Relaxed structures: Fm-3m Ag(110) on P63mc BeO(10-10)

6 cells of Ag(110) on 6 of BeO(10-10), with [001] along [1-210]; the film is strained by +0.8% and −1.2% in the plane and +0.6% along its normal. The learned potential PET-MAD placed the film on the substrate, for up to three pairs of terminations. DFT then relaxed up to 6 Å on each side of the interface, with the rest of the substrate held and the rest of the film rigid, and the same atoms of each slab alone.

The interface (Ag48Be84O84), relaxed in r2SCAN+rVV10:
216
Lattice="8.0661 0 0 0 8.7324 0 0 0 40.32" pbc="T T F"
O 2.688 2.743 6.703
O 5.376 2.743 6.703
O 8.065 2.743 6.703
O 2.688 7.109 6.703
O 5.376 7.109 6.703
O 8.065 7.109 6.703
Be 2.687 4.226 6.926
Be 5.376 4.226 6.926
Be 8.065 4.226 6.926
Be 2.687 8.592 6.926
Be 5.376 8.592 6.926
Be 8.065 8.592 6.926
Be 1.344 2.197 7.337
Be 4.032 2.197 7.337
Be 6.721 2.197 7.337
Be 1.344 6.563 7.337
Be 4.032 6.563 7.337
Be 6.721 6.563 7.337
O 1.342 0.538 7.403
O 4.031 0.538 7.403
O 6.72 0.538 7.403
O 1.342 4.905 7.403
O 4.031 4.905 7.403
O 6.72 4.905 7.403
O 1.343 2.722 8.995
O 4.032 2.722 8.995
O 6.721 2.722 8.995
Be 1.344 4.351 9.026
Be 4.033 4.351 9.026
Be 6.722 4.351 9.026
O 1.343 7.088 8.995
O 4.032 7.088 8.995
O 6.721 7.088 8.995
Be 1.344 8.717 9.026
Be 4.033 8.717 9.026
Be 6.722 8.717 9.026
Be 0 2.193 9.747
Be 2.688 2.193 9.747
Be 5.377 2.193 9.747
Be 0 6.559 9.747
Be 2.688 6.559 9.747
Be 5.377 6.559 9.747
O 0 0.537 9.754
O 2.689 0.537 9.754
O 5.377 0.537 9.754
O 0 4.903 9.754
O 2.689 4.903 9.754
O 5.377 4.903 9.754
Be 0 0 11.308
Be 2.689 0 11.308
Be 5.377 0 11.308
O 0 2.716 11.308
O 2.689 2.716 11.308
O 5.377 2.716 11.308
Be 0 4.366 11.308
Be 2.689 4.366 11.308
Be 5.377 4.366 11.308
O 0 7.082 11.308
O 2.689 7.082 11.308
O 5.377 7.082 11.308
O 1.344 0.533 12.084
O 4.033 0.533 12.084
O 6.722 0.533 12.084
Be 1.344 2.183 12.084
Be 4.033 2.183 12.084
Be 6.722 2.183 12.084
O 1.344 4.899 12.084
O 4.033 4.899 12.084
O 6.722 4.899 12.084
Be 1.344 6.549 12.084
Be 4.033 6.549 12.084
Be 6.722 6.549 12.084
Be 1.344 0 13.637
Be 4.033 0 13.637
Be 6.722 0 13.637
O 1.344 2.716 13.637
O 4.033 2.716 13.637
O 6.722 2.716 13.637
Be 1.344 4.366 13.637
Be 4.033 4.366 13.637
Be 6.722 4.366 13.637
O 1.344 7.082 13.637
O 4.033 7.082 13.637
O 6.722 7.082 13.637
O 0 0.533 14.413
O 2.689 0.533 14.413
O 5.377 0.533 14.413
Be 0 2.183 14.413
Be 2.689 2.183 14.413
Be 5.377 2.183 14.413
O 0 4.899 14.413
O 2.689 4.899 14.413
O 5.377 4.899 14.413
Be 0 6.549 14.413
Be 2.689 6.549 14.413
Be 5.377 6.549 14.413
Be 0 0 15.965
Be 2.689 0 15.965
Be 5.377 0 15.965
O 0 2.716 15.965
O 2.689 2.716 15.965
O 5.377 2.716 15.965
Be 0 4.366 15.965
Be 2.689 4.366 15.965
Be 5.377 4.366 15.965
O 0 7.082 15.965
O 2.689 7.082 15.965
O 5.377 7.082 15.965
O 1.344 0.533 16.741
O 4.033 0.533 16.741
O 6.722 0.533 16.741
Be 1.344 2.183 16.741
Be 4.033 2.183 16.741
Be 6.722 2.183 16.741
O 1.344 4.899 16.741
O 4.033 4.899 16.741
O 6.722 4.899 16.741
Be 1.344 6.549 16.741
Be 4.033 6.549 16.741
Be 6.722 6.549 16.741
Be 1.347 0.01 18.299
Be 4.032 0.009 18.304
Be 6.721 0.012 18.3
O 1.345 2.719 18.302
O 4.034 2.717 18.305
O 6.72 2.721 18.302
Be 1.346 4.375 18.305
Be 4.032 4.374 18.309
Be 6.721 4.377 18.306
O 1.345 7.085 18.295
O 4.035 7.083 18.3
O 6.72 7.087 18.295
O 0.001 0.542 19.047
Be 2.689 2.175 19.049
Be 5.378 2.173 19.049
Be 8.065 2.175 19.04
Be 2.688 6.535 19.037
Be 5.379 6.534 19.038
Be 8.065 6.535 19.03
O 2.688 0.541 19.057
O 5.376 0.539 19.057
O 0.001 4.903 19.055
O 2.689 4.904 19.064
O 5.376 4.901 19.064
O 0 7.096 20.628
O 2.684 7.095 20.645
O 5.382 7.096 20.645
Be 0 0.021 20.662
Be 2.676 0.014 20.685
Be 5.389 0.014 20.685
O 0 2.725 20.658
O 2.688 2.722 20.67
O 5.378 2.723 20.67
Be 0 4.386 20.693
Be 2.679 4.382 20.715
Be 5.387 4.383 20.716
Be 1.343 2.069 21.22
Be 4.033 2.075 21.241
Be 6.723 2.069 21.221
Be 1.341 6.451 21.187
Be 4.033 6.467 21.197
Be 6.725 6.451 21.188
O 4.032 0.546 21.334
O 1.336 0.556 21.337
O 6.73 0.556 21.338
O 1.336 4.946 21.345
O 6.73 4.946 21.346
O 4.032 4.95 21.343
Ag 8.059 8.528 23.644
Ag 4.026 5.587 23.733
Ag 8.059 5.584 23.696
Ag 4.027 8.513 23.664
Ag 4.026 2.702 23.827
Ag 8.06 2.698 23.806
Ag 2 7.065 25.024
Ag 6.052 7.065 25.025
Ag 2.006 1.229 25.075
Ag 6.046 1.229 25.075
Ag 2.002 4.154 25.106
Ag 6.05 4.153 25.106
Ag 4.026 5.608 26.537
Ag 8.059 5.609 26.535
Ag 4.026 8.514 26.505
Ag 8.059 8.516 26.511
Ag 4.026 2.692 26.601
Ag 8.059 2.691 26.595
Ag 2.01 1.222 27.989
Ag 6.043 1.222 27.989
Ag 2.009 4.162 28
Ag 6.044 4.162 28
Ag 2.01 7.066 27.981
Ag 6.043 7.066 27.981
Ag 4.026 2.695 29.461
Ag 8.059 2.695 29.461
Ag 4.026 5.606 29.461
Ag 8.059 5.606 29.461
Ag 4.026 8.517 29.461
Ag 8.059 8.517 29.461
Ag 2.009 1.242 30.893
Ag 6.042 1.242 30.893
Ag 2.009 4.153 30.893
Ag 6.042 4.153 30.893
Ag 2.009 7.064 30.893
Ag 6.042 7.064 30.893
Ag 4.024 2.695 32.393
Ag 8.057 2.695 32.393
Ag 4.024 5.606 32.393
Ag 8.057 5.606 32.393
Ag 4.024 8.517 32.393
Ag 8.057 8.517 32.393
Ag 2.006 1.239 33.73
Ag 6.039 1.239 33.73
Ag 2.006 4.15 33.73
Ag 6.039 4.15 33.73
Ag 2.006 7.061 33.73
Ag 6.039 7.061 33.73

The strained slab of Fm-3m Ag(110) alone (Ag48), relaxed in r2SCAN+rVV10:
48
Lattice="8.0661 0 0 0 8.7324 0 0 0 23.04" pbc="T T F"
Ag 4.026 2.699 6.531
Ag 8.059 2.699 6.531
Ag 4.026 5.61 6.531
Ag 8.059 5.61 6.531
Ag 4.026 8.521 6.531
Ag 8.059 8.521 6.531
Ag 2.01 1.244 7.859
Ag 6.043 1.244 7.859
Ag 2.01 4.154 7.859
Ag 6.043 4.154 7.859
Ag 2.01 7.065 7.859
Ag 6.043 7.065 7.859
Ag 4.027 2.699 9.346
Ag 8.06 2.699 9.346
Ag 4.027 5.61 9.346
Ag 8.06 5.61 9.346
Ag 4.027 8.521 9.346
Ag 8.06 8.521 9.346
Ag 2.011 1.243 10.778
Ag 6.044 1.243 10.778
Ag 2.011 4.154 10.778
Ag 6.044 4.154 10.778
Ag 2.011 7.065 10.778
Ag 6.044 7.065 10.778
Ag 4.027 2.698 12.247
Ag 8.06 2.698 12.247
Ag 4.027 5.609 12.247
Ag 8.06 5.609 12.247
Ag 4.027 8.52 12.247
Ag 8.06 8.52 12.247
Ag 2.01 1.245 13.679
Ag 6.043 1.245 13.679
Ag 2.01 4.156 13.679
Ag 6.043 4.156 13.679
Ag 2.01 7.067 13.679
Ag 6.043 7.067 13.679
Ag 4.025 2.698 15.179
Ag 8.058 2.698 15.179
Ag 4.025 5.609 15.179
Ag 8.058 5.609 15.179
Ag 4.025 8.52 15.179
Ag 8.058 8.52 15.179
Ag 2.007 1.242 16.516
Ag 6.04 1.242 16.516
Ag 2.007 4.153 16.516
Ag 6.04 4.153 16.516
Ag 2.007 7.064 16.516
Ag 6.04 7.064 16.516
